Relaxed structures: Pd(111) on In2O3(110) (bixbyite structure)

The metal film is strained to fit the substrate, and the learned potential PET-MAD placed it. DFT then relaxed the substrate's upper half and the film's two nearest planes, with the rest of the film rigid.

The substrate's slab alone (64 In and 96 O atoms), relaxed in r2SCAN+rVV10:
160
Lattice="5.8477 8.2699 0 -11.6955 8.2699 0 0 0 32.6173" pbc="T T F"
O -5.221 8.37 5.5
O 3.55 8.37 5.5
O -7.953 10.324 5.559
O 0.818 10.324 5.559
O -0.337 2.392 5.707
O -2.67 5.756 5.714
O -3.261 10.662 5.707
O -5.594 14.026 5.714
In -10.026 10.097 5.794
In -1.255 10.097 5.794
In -1.456 4.133 5.922
In -7.319 8.248 5.914
In 1.453 8.248 5.914
In -4.379 12.403 5.922
O -6.766 6.178 6.046
O 2.005 6.178 6.046
O -9.488 8.102 6.023
O -0.717 8.102 6.023
In -4.64 6.4 6.093
In 4.131 6.4 6.093
In -1.639 1.166 7.237
In -4.563 9.436 7.237
O -0.419 5.175 7.426
O -3.342 13.445 7.426
O 1.941 2.932 7.524
O -2.481 3.176 7.482
In -1.666 6.943 7.495
O -0.983 11.202 7.524
O -5.404 11.446 7.482
In -4.59 15.213 7.495
In -7.52 11.087 7.577
In 1.252 11.087 7.577
O -4.889 4.915 7.729
O -3.724 7.526 7.733
O 5.048 7.526 7.733
O -7.813 13.185 7.729
In -7.096 5.075 7.827
In 1.675 5.075 7.827
O -6.687 9.05 7.808
O 2.084 9.05 7.808
O -9.633 8.266 9.02
O -0.861 8.266 9.02
O -0.692 1.842 9.082
O -3.615 10.112 9.082
In -1.258 3.982 9.168
In -4.182 12.252 9.168
O -6.516 6.555 9.336
O 2.256 6.555 9.336
In 1.457 2.078 9.428
O -2.23 5.849 9.417
In -4.37 6.202 9.388
In -1.467 10.348 9.428
O -5.154 14.119 9.417
In -7.294 14.472 9.388
In -7.517 8.417 9.639
In 1.255 8.417 9.639
O 0.834 4.162 9.713
O -8.092 10.565 9.661
O 0.68 10.565 9.661
O -2.09 12.432 9.713
In -1.653 7.364 10.9
In -4.577 15.634 10.9
O -2.061 3.374 11.035
O -4.986 4.893 11.02
O -4.985 11.644 11.035
O -7.909 13.163 11.02
O -3.862 7.481 11.066
O 4.91 7.481 11.066
In -1.264 1.314 11.177
In -7.112 5.449 11.177
In 1.66 5.449 11.177
In -4.188 9.584 11.177
O -8.345 7.261 11.34
O 0.427 7.261 11.34
O -6.275 9.175 11.279
O 2.497 9.175 11.279
O -10.742 9.514 11.336
O -1.97 9.514 11.336
In -4.188 2.961 11.419
In -7.112 11.231 11.419
O 0.69 4.238 12.645
O -2.234 12.508 12.645
In -4.191 6.062 12.721
O -1.971 6.225 12.682
In -7.115 14.332 12.721
O -4.895 14.495 12.682
O -8.338 10.179 12.915
O 0.434 10.179 12.915
In -1.461 4.126 12.992
O -6.278 6.359 13.011
O 2.493 6.359 13.011
In -7.303 8.271 12.972
In 1.469 8.271 12.972
In -4.385 12.395 12.992
O -0.935 2.024 13.232
In 1.277 2.2 13.239
O -3.859 10.294 13.232
In -1.647 10.47 13.239
O -3.612 4.016 13.294
O -6.536 12.286 13.294
In 1.253 5.303 14.493
In -1.671 13.573 14.493
O -3.884 7.039 14.588
O 4.888 7.039 14.588
O -8.353 7.38 14.648
O 0.418 7.38 14.648
O -6.254 9.285 14.608
O 2.518 9.285 14.608
In -1.661 6.954 14.709
In -4.585 15.224 14.709
In -7.5 11.094 14.766
In 1.271 11.094 14.766
O 2.084 3.379 14.934
O -0.859 4.886 14.935
O -10.732 9.067 14.923
O -1.961 9.067 14.923
O -0.84 11.649 14.934
O -3.783 13.156 14.935
In -1.243 0.892 14.988
In -4.167 9.162 14.988
O -3.714 4.145 16.221
O -6.505 6.028 16.187
O 2.267 6.028 16.187
O -6.638 12.415 16.221
In -7.09 8.144 16.315
In 1.681 8.144 16.315
O -0.637 2.448 16.478
O -3.561 10.718 16.478
In -4.378 6.211 16.571
In 4.393 6.211 16.571
O -8.072 9.988 16.621
O 0.699 9.988 16.621
In -10.198 10.351 16.639
In -1.427 10.351 16.639
O -2.247 6.461 16.749
O -5.171 14.731 16.749
In -1.642 4.295 16.88
O -4.98 8.274 16.906
O 3.792 8.275 16.906
In -4.566 12.565 16.88
In -4.599 3.344 18.049
In -7.523 11.614 18.05
In -1.234 1.371 18.214
O 2.065 3.37 18.191
In -7.084 5.436 18.195
In 1.688 5.436 18.195
O -7.791 7.514 18.23
O 0.981 7.514 18.23
In -4.157 9.642 18.214
O -0.859 11.639 18.191
In -9.831 7.216 18.275
In -1.059 7.216 18.275
O -10.959 8.963 18.341
O -2.187 8.963 18.341
O -0.436 5.19 18.39
O -3.36 13.46 18.39
O -2.602 2.869 18.511
O -4.944 5.438 18.485
O 3.828 5.438 18.485
O -5.526 11.139 18.511

The strained film alone (80 Pd atoms), relaxed in r2SCAN+rVV10:
80
Lattice="5.8477 8.2699 0 -11.6955 8.2699 0 0 0 32.6173" pbc="T T F"
Pd 0.282 1.268 21.006
Pd -2.057 2.922 21.006
Pd 0.574 4.163 21.006
Pd -4.397 4.576 21.006
Pd 3.205 5.403 21.006
Pd -1.765 5.817 21.006
Pd -6.736 6.23 21.006
Pd 0.866 7.057 21.006
Pd -4.104 7.471 21.006
Pd -9.075 7.884 21.006
Pd 3.498 8.298 21.006
Pd -1.473 8.711 21.006
Pd -6.443 9.125 21.006
Pd 1.159 9.952 21.006
Pd -3.812 10.365 21.006
Pd -8.782 10.779 21.006
Pd -1.18 11.606 21.006
Pd -6.151 12.019 21.006
Pd -3.519 13.26 21.006
Pd -5.859 14.914 21.006
Pd -0.372 2.825 23.135
Pd 2.259 4.065 23.135
Pd -2.711 4.479 23.135
Pd -0.08 5.719 23.135
Pd -5.05 6.133 23.135
Pd 2.552 6.96 23.135
Pd -2.419 7.373 23.135
Pd -7.389 7.787 23.135
Pd 5.183 8.2 23.135
Pd 0.213 8.614 23.135
Pd -4.758 9.027 23.135
Pd -9.728 9.441 23.135
Pd 2.844 9.854 23.135
Pd -2.126 10.268 23.135
Pd -7.097 10.681 23.135
Pd 0.505 11.508 23.135
Pd -4.465 11.922 23.135
Pd -1.834 13.162 23.135
Pd -6.805 13.576 23.135
Pd -4.173 14.816 23.135
Pd -1.325 1.478 25.221
Pd 1.307 2.718 25.221
Pd -3.664 3.132 25.221
Pd -1.032 4.372 25.221
Pd -6.003 4.786 25.221
Pd 1.599 5.613 25.221
Pd -3.371 6.026 25.221
Pd -8.342 6.44 25.221
Pd 4.231 6.853 25.221
Pd -0.74 7.267 25.221
Pd -5.71 7.68 25.221
Pd -10.681 8.094 25.221
Pd 1.892 8.507 25.221
Pd -3.079 8.921 25.221
Pd -8.05 9.334 25.221
Pd -0.447 10.161 25.221
Pd -5.418 10.575 25.221
Pd -2.787 11.815 25.221
Pd -7.757 12.229 25.221
Pd -5.126 13.469 25.221
Pd 0.332 1.34 27.468
Pd -2.007 2.994 27.468
Pd 0.625 4.234 27.468
Pd -4.346 4.648 27.468
Pd 3.256 5.475 27.468
Pd -1.714 5.888 27.468
Pd -6.685 6.302 27.468
Pd 0.917 7.129 27.468
Pd -4.054 7.542 27.468
Pd -9.024 7.956 27.468
Pd 3.548 8.369 27.468
Pd -1.422 8.783 27.468
Pd -6.393 9.196 27.468
Pd 1.209 10.023 27.468
Pd -3.761 10.437 27.468
Pd -8.732 10.85 27.468
Pd -1.13 11.677 27.468
Pd -6.1 12.091 27.468
Pd -3.469 13.331 27.468
Pd -5.808 14.985 27.468
